Relaxed structures: amorphous Si94Al6 oxynitride with 64% N

A learned potential made each cell by melting and quenching, and DFT then relaxed it at 0 K.

A cell of the glass, with its volume free (Al3N39O22Si38), relaxed in r2SCAN+rVV10:
102
Lattice="10.5056 0 0 0 10.5056 0 0 0 10.5056" pbc="T T T"
Al 0.698 1.289 0.119
N 3.774 8.642 0.072
N 7.846 4.995 0.164
N 0.136 10.065 0.586
N 6.91 2.284 0.704
N 6.369 9.872 0.774
O 4.422 1.239 1.011
N 3.089 3.959 1.09
Si 3.218 2.279 1.232
N 10.067 6.384 1.241
Si 7.152 3.865 1.291
Si 5.982 0.932 1.356
O 1.593 7.853 1.392
Si 7.612 8.84 1.442
Si 8.454 5.902 1.493
Si 5.688 6.388 1.541
Si 3.209 8.194 1.543
O 5.77 4.741 1.685
N 0.122 1.825 1.838
N 7.243 7.152 1.91
N 4.084 6.668 1.989
Si 10.056 0.14 2.101
Si 3.301 5.148 2.322
Si 0.788 6.87 2.336
N 8.278 4.487 2.457
N 8.508 9.941 2.461
N 2.877 1.818 2.94
N 1.777 5.641 2.935
N 5.882 0.709 3.022
N 3.039 9.211 2.967
Al 4.095 0.199 3.305
Si 1.088 1.693 3.278
N 0.56 0.039 3.49
Si 7.258 10.4 3.592
N 3.832 4.424 3.846
O 6.727 8.875 3.894
N 0.684 7.639 4.02
Si 1.61 9.308 3.98
Si 8.208 4.671 4.107
O 5.618 6.51 4.321
Si 3.112 2.939 4.357
N 8.422 6.438 4.474
O 6.748 4.181 4.594
Si 1.78 6.145 4.567
O 7.961 0.837 4.673
N 1.351 2.815 4.656
Si 6.905 7.457 4.676
O 9.255 3.609 4.757
O 3.923 0.19 5.005
Si 4.52 5.507 5.028
Si 9.966 6.83 5.16
N 0.477 5.438 5.365
Si 0.154 3.755 5.543
O 1.729 9.731 5.539
O 4.143 2.526 5.564
N 3.112 6.412 5.574
Si 4.49 1.048 6.231
Si 7.459 1.132 6.181
Si 6.658 4.148 6.234
N 6.856 7.92 6.293
N 6.044 0.23 6.515
N 5.093 4.803 6.476
O 6.931 2.603 6.559
N 9.739 7.489 6.673
N 4.148 8.768 6.662
O 7.844 5.077 6.776
Si 2.742 9.759 6.83
O 8.939 0.924 6.853
Si 3.266 7.374 7.041
Si 5.795 9.061 6.989
O 10.376 3.396 7.114
Al 8.048 6.801 7.078
N 3.26 0.807 7.496
N 1.914 8.325 7.561
Si 0.264 8.192 7.775
Si 4.468 4.935 8.088
N 4.058 6.601 8.336
Si 9.24 0.505 8.361
N 10.092 9.577 8.489
Si 9.809 3.287 8.64
N 3.248 3.809 8.6
N 5.882 8.842 8.706
Si 3.664 2.026 8.779
O 8.193 3.084 8.85
O 7.832 6.741 8.752
N 5.318 1.964 8.926
O 5.89 4.682 8.882
N 7.736 0.541 9.139
O 10.261 1.68 9.078
Si 6.908 2.08 9.404
O 0.075 7.392 9.387
Si 6.912 5.742 9.521
Si 4.672 7.833 9.494
N 0.272 4.288 9.646
Si 7.009 9.609 9.709
Si 2.217 4.097 10.003
Si 9.934 8.937 10.076
N 2.357 2.036 10.193
Si 0.384 5.92 10.222
O 2.002 5.782 10.29
O 5.738 6.706 10.356
N 8.332 8.656 10.417

A cell of the glass, with its volume free (Al2N38O20Si37), relaxed in r2SCAN+rVV10:
97
Lattice="10.3437 0 0 0 10.3437 0 0 0 10.3437" pbc="T T T"
N 4.952 3.776 0.143
Si 5.792 2.276 0.188
Si 8.673 6.1 0.619
O 2.184 6.404 0.617
N 4.781 1.106 0.828
Al 5.67 9.915 0.848
N 8.872 7.86 0.9
Si 5.819 5.052 0.951
N 4.924 6.6 0.958
O 7.103 2.332 1.131
Si 0.902 5.576 1.089
N 2.002 1.088 1.275
N 9.744 1.949 1.397
N 0.781 3.966 1.621
Si 9.459 3.607 1.94
Si 3.58 1.409 1.985
Si 1.481 2.529 2.067
N 8.856 5.251 2.124
Si 5.042 7.604 2.434
Si 9.517 8.634 2.369
O 8.868 10.125 2.406
N 6.099 4.293 2.503
N 5.627 9.231 2.471
N 3.105 2.968 2.636
Si 1.695 0.139 2.715
Si 6.996 2.803 2.679
N 0.814 6.347 2.661
O 3.419 7.775 2.657
N 0.916 8.971 2.663
Si 9.312 1.249 3.128
Si 1.87 7.605 3.137
N 3.28 0.322 3.324
N 8.589 2.88 3.25
N 0.75 1.463 3.539
Si 9.674 6.034 3.477
N 6.204 6.858 3.493
N 8.981 7.592 3.622
N 6.323 1.559 3.692
Si 6.058 10.187 3.842
Si 5.794 5.247 3.901
Si 3.349 3.748 4.183
N 4.07 5.325 4.157
Si 7.465 7.691 4.383
O 7.128 9.247 4.598
O 8.868 0.755 4.655
O 2.115 7.348 4.738
N 1.75 3.72 4.916
Al 3.714 1.041 4.951
N 9.583 5.244 5.02
Si 6.173 2.728 5.138
N 4.47 2.756 5.057
N 6.756 4.426 5.107
Si 1.144 2.083 5.194
Si 3.428 6.503 5.23
O 4.968 10.134 5.228
O 4.631 7.538 5.585
Si 0.385 4.27 5.852
N 7.628 6.971 5.929
N 10.08 2.653 5.989
Si 8.091 5.298 5.955
N 2.307 1.242 6.115
Si 8.826 1.485 6.092
N 7.154 2.005 6.416
Si 4.85 8.917 6.379
O 2.955 5.7 6.501
O 9.415 0.292 7.038
O 6.222 8.972 7.197
O 3.511 9.111 7.222
Si 7.306 7.764 7.428
O 4.703 1.478 7.457
N 0.733 4.838 7.485
Si 3.063 1.721 7.607
Si 6.118 2.281 7.744
N 8.403 4.901 7.653
Si 2.395 4.931 7.784
N 5.803 3.985 8.018
N 3.023 3.345 8.168
O 6.419 6.659 8.244
O 1.023 9.008 8.166
Si 9.828 9.589 8.169
N 8.628 8.345 8.367
Si 2.578 9.357 8.524
Si 6.975 5.153 8.567
Si 9.841 4.452 8.655
O 2.64 0.623 8.768
Si 4.345 4.147 8.94
N 3.519 5.644 8.955
N 9.722 2.835 9.074
O 6.543 1.715 9.194
O 3.276 8.395 9.699
N 9.47 10.301 9.727
Si 8.368 8.955 9.999
Si 9.666 1.605 10.109
N 10.056 5.563 10.069
O 6.817 9.34 10.126
Si 3.538 6.808 10.193
N 7.254 5.309 10.299

A cell of the glass, with its volume free (Al3N39O22Si38), relaxed in r2SCAN+rVV10:
102
Lattice="10.5656 0 0 0 10.5656 0 0 0 10.5656" pbc="T T T"
Si 6.854 9.239 0.098
Si 0.352 0.779 0.235
O 2.627 2.95 0.214
N 4.801 7.037 0.203
Si 2.544 9.67 0.21
O 6.697 4.89 0.371
Si 5.882 3.555 0.899
Si 2.988 4.38 1.006
Si 9.419 8.164 1.085
N 8.269 9.455 1.153
O 1.712 0.627 1.301
Si 8.559 2.342 1.428
N 9.907 1.14 1.628
O 8.658 6.851 1.639
O 3.185 9.021 1.622
N 5.891 9.014 1.568
N 4.524 4.315 1.689
Si 4.498 8.03 1.65
O 1.657 4.568 1.92
N 6.906 2.809 2.179
N 9.49 3.649 2.203
O 0.057 8.37 2.168
Si 0.581 3.633 2.613
Si 7.222 9.42 2.599
Si 0.757 0.815 2.66
O 6.678 5.874 2.701
Si 5.141 5.439 2.886
N 4.165 6.862 2.965
Si 7.959 6.774 3.104
O 7.192 0.287 3.405
N 1.28 2.255 3.356
Si 0.667 8.431 3.679
Si 9.129 4.238 3.78
N 7.531 8.233 3.805
N 0.922 10.157 3.765
Si 6.487 3.063 3.897
N 1.382 6.804 3.929
N 9.08 5.895 4.049
N 5.395 4.359 4.2
Si 3.083 7.057 4.338
N 0.266 4.213 4.376
O 8.101 3.245 4.562
O 2.858 4.072 4.607
Si 1.588 3.119 4.796
Si 0.133 5.931 4.761
O 2.964 8.585 4.815
Si 6.477 0.324 4.914
N 5.223 9.761 4.914
N 6.078 1.973 5.173
N 0.072 8.542 5.319
Si 4.201 4.575 5.407
Al 6.68 8.544 5.5
Si 0.755 10.148 5.484
N 3.823 6.232 5.675
Si 3.781 9.645 5.847
N 7.482 10.176 6.088
O 1.691 2.447 6.219
N 2.251 10.529 6.217
O 10.127 0.362 6.252
O 7.258 4.716 6.392
N 10.431 6.024 6.457
Al 7.814 3.128 6.676
O 4.513 3.611 6.663
N 6.254 7.187 6.684
Si 5.368 2.199 6.783
Si 10.385 7.738 6.771
Si 4.514 7.177 7.028
Si 2.668 1.386 7.081
Si 8.831 10.235 7.058
N 4.345 0.93 7.166
N 4.174 8.811 7.302
Si 7.026 5.889 7.412
N 9.035 8.538 7.554
N 9.315 3.344 7.66
N 6.685 2.232 7.838
Si 10.119 4.877 7.785
O 0.996 8.063 7.83
O 8.615 6.041 8.252
O 3.841 6.387 8.282
O 8.931 0.666 8.371
Al 4.718 10.115 8.506
N 2.639 2.254 8.551
O 6.142 5.517 8.704
N 0.843 4.678 8.775
Si 9.271 2.177 8.951
Si 8.672 7.607 8.965
Si 1.415 3.218 9.246
Si 0.859 8.392 9.413
Si 6.631 1.588 9.466
N 6.379 10.416 9.485
N 0.194 2.146 9.791
Si 3.414 6.766 9.787
N 7.205 7.701 9.834
Si 3.663 1.83 9.91
N 3.631 0.136 9.962
N 2.401 8.073 9.997
N 9.964 7.737 10.065
N 0.881 9.956 10.051
Si 6.24 6.274 10.154
N 8.084 2.223 10.289
N 5.274 2.418 10.281
O 2.78 5.422 10.408

A cell of the glass, with its volume free (Al2N38O22Si38), relaxed in r2SCAN+rVV10:
100
Lattice="10.7279 0 0 0 10.7279 0 0 0 10.7279" pbc="T T T"
N 2.67 3.379 0.055
O 10.646 1.284 0.34
Si 7.443 6.618 0.322
Si 9.971 2.741 0.38
N 3.225 9.121 0.472
N 10.263 6.885 0.703
N 8.256 5.203 0.794
O 8.481 2.474 0.945
N 5.809 6.908 0.9
Si 7.486 3.735 0.951
Si 6.312 8.72 1.016
N 1.993 5.79 1.248
Si 9.624 8.521 1.236
N 4.746 1.852 1.33
N 10.718 4.005 1.274
Si 1.732 4.086 1.346
N 7.951 8.006 1.428
Si 9.727 5.458 1.588
O 5.924 10.005 1.957
Si 3.143 8.856 2.084
O 6.763 3.605 2.362
Si 4.856 0.472 2.475
Si 5.263 3.068 2.55
Si 5.272 6.41 2.512
N 1.586 8.208 2.644
O 2.246 3.419 2.748
Si 2.333 6.675 2.713
N 3.89 7.358 2.703
N 4.552 4.647 2.978
N 9.686 8.806 2.964
N 9.245 5.982 3.148
N 3.616 10.186 3.108
Si 8.323 7.527 3.183
N 6.608 7.015 3.477
N 5.24 1.726 3.644
Si 0.509 8.792 3.819
Si 3.07 4.293 3.901
N 2.096 5.7 4.126
O 1.368 10.048 4.523
Si 3.001 10.167 4.729
Si 8.931 5.6 4.78
Si 6.512 7.289 5.145
N 0.255 7.661 5.082
Si 4.616 2.111 5.164
N 8.366 7.27 5.245
N 3.332 3.311 5.322
O 7.692 4.672 5.256
Si 0.975 6.16 5.348
O 3.628 0.798 5.399
O 6.241 8.895 5.399
O 0.711 2.368 5.477
N 10.362 5.027 5.487
O 3.468 9.001 5.844
N 5.99 2.876 5.949
N 5.491 6.118 5.852
N 7.704 0.544 6.203
Si 6.312 4.633 6.182
Si 9.724 8.013 6.205
Si 10.527 3.521 6.28
O 9.817 9.642 6.335
Si 2.059 2.684 6.371
Si 6.615 10.001 6.538
Si 7.42 2.16 6.619
N 9.062 2.867 6.838
O 1.648 6.363 6.816
O 5.198 10.472 7.165
N 1.195 3.83 7.342
Si 4.266 9.118 7.293
Si 8.826 10.457 7.331
O 2.45 1.507 7.461
Al 4.94 6.164 7.683
O 9.864 7.408 7.671
N 7.599 9.33 7.773
N 6.193 4.802 7.891
Si 1.656 5.331 8.054
N 5.239 7.933 8.06
N 7.241 2.251 8.386
O 3.1 9.595 8.356
Si 8.96 2.309 8.474
N 3.33 5.457 8.515
Si 2.524 0.449 8.647
N 9.527 0.682 8.571
Si 6.192 3.461 8.91
Si 6.747 8.372 8.904
N 4.576 2.991 9.232
Al 9.772 7.749 9.391
N 1.238 10.48 9.422
Si 3.466 4.173 9.513
O 0.851 5.327 9.499
N 7.843 7.202 9.522
O 9.724 3.218 9.557
N 1.202 7.785 9.632
O 3.535 0.803 9.844
Si 10.42 0.08 9.949
Si 2.167 9.079 9.951
O 6.308 9.274 10.227
O 6.462 3.824 10.474
N 9.754 9.376 10.532
Si 3.951 2.121 10.613
Si 1.071 6.51 10.673

A cell of the glass, with its volume free (Al3N39O22Si38), relaxed in r2SCAN+rVV10:
102
Lattice="10.5167 0 0 0 10.5167 0 0 0 10.5167" pbc="T T T"
Si 6.403 1.237 0.123
N 5.969 4.986 0.191
Al 8.872 2.742 0.324
N 6.303 10.069 0.442
N 10.505 6.403 0.627
N 2.199 0.75 0.793
N 3.404 3.433 0.812
Si 1.64 6.695 0.803
Si 2.892 9.585 0.896
Si 8.01 9.976 1.018
N 7.933 1.27 1.147
O 1.85 8.31 1.075
Si 5.028 3.946 1.165
O 5.473 7.578 1.201
N 5.869 2.479 1.252
Si 0.758 1.549 1.39
Si 9.138 5.706 1.468
Si 6.237 6.075 1.512
O 9.136 3.929 1.712
O 2.18 5.646 1.881
N 1.077 3.108 2.136
Si 2.435 4.077 2.149
N 7.765 6.414 2.166
N 3.928 9.76 2.222
N 8.368 9.19 2.37
O 10.269 0.882 2.483
Si 6.86 1.83 2.488
N 5.158 5.115 2.504
Al 4.771 8.234 2.834
O 6.077 0.509 3.033
Si 10.307 3.877 3.029
Si 7.855 7.867 3.15
Si 4.472 0.484 3.224
O 3.912 2.032 3.327
N 10.187 5.523 3.289
O 3.558 7.158 3.386
Si 4.05 5.683 3.743
N 2.984 4.34 3.808
N 6.254 7.788 3.812
N 7.255 2.567 3.972
Si 10.344 1.163 4.106
O 10.148 2.805 4.243
O 0.835 8.026 4.232
N 1.26 0.314 4.467
Si 10.265 6.768 4.463
O 8.806 7.496 4.457
Si 3.713 3.036 4.646
O 4.109 0.059 4.737
N 9.108 0.596 5.163
Si 7.6 1.387 5.225
O 7.121 5.313 5.159
Si 6.278 6.782 5.16
Si 1.068 9.289 5.203
Si 6.74 3.696 5.253
O 4.716 6.078 5.319
Si 2.703 0.538 5.404
O 6.592 0.133 5.541
N 5.063 3.594 5.497
N 2.666 2.212 5.829
O 0.138 6.408 6.023
N 2.482 9.648 6.317
N 7.509 2.628 6.454
N 6.369 7.796 6.529
N 0.033 9.333 6.611
Si 6.505 9.521 6.708
Al 4.756 4.914 6.847
Si 9.342 10.5 6.782
Si 2.954 2.821 7.417
N 8.006 9.7 7.506
O 4.421 2.163 7.642
N 3.091 4.52 7.552
Si 0.286 6.914 7.556
Si 1.436 9.449 7.612
O 5.215 10.074 7.626
N 9.583 1.381 7.875
N 6.276 5.343 7.987
Si 5.977 7.024 8.02
Si 7.994 2.253 8.076
O 4.328 7.087 8.067
N 1.666 7.88 8.166
Si 5.172 0.984 8.386
N 0.415 5.405 8.494
N 9.42 7.433 8.464
O 1.281 0.106 8.709
Si 2.019 4.93 8.816
N 6.693 1.404 8.94
N 1.979 2.599 8.915
Si 8.267 8.652 8.866
Si 0.425 1.505 8.951
Si 3.116 7.543 9.049
N 8.14 3.42 9.277
N 6.642 7.997 9.25
Si 7.152 4.824 9.443
Si 9.794 6.179 9.597
O 4.348 1.154 9.863
N 2.592 6.145 9.929
N 3.814 8.84 10.031
O 8.802 9.508 10.151
N 8.381 5.676 10.278
Si 3.009 1.998 10.396
Si 5.536 8.69 10.401
N 10.412 1.871 10.488
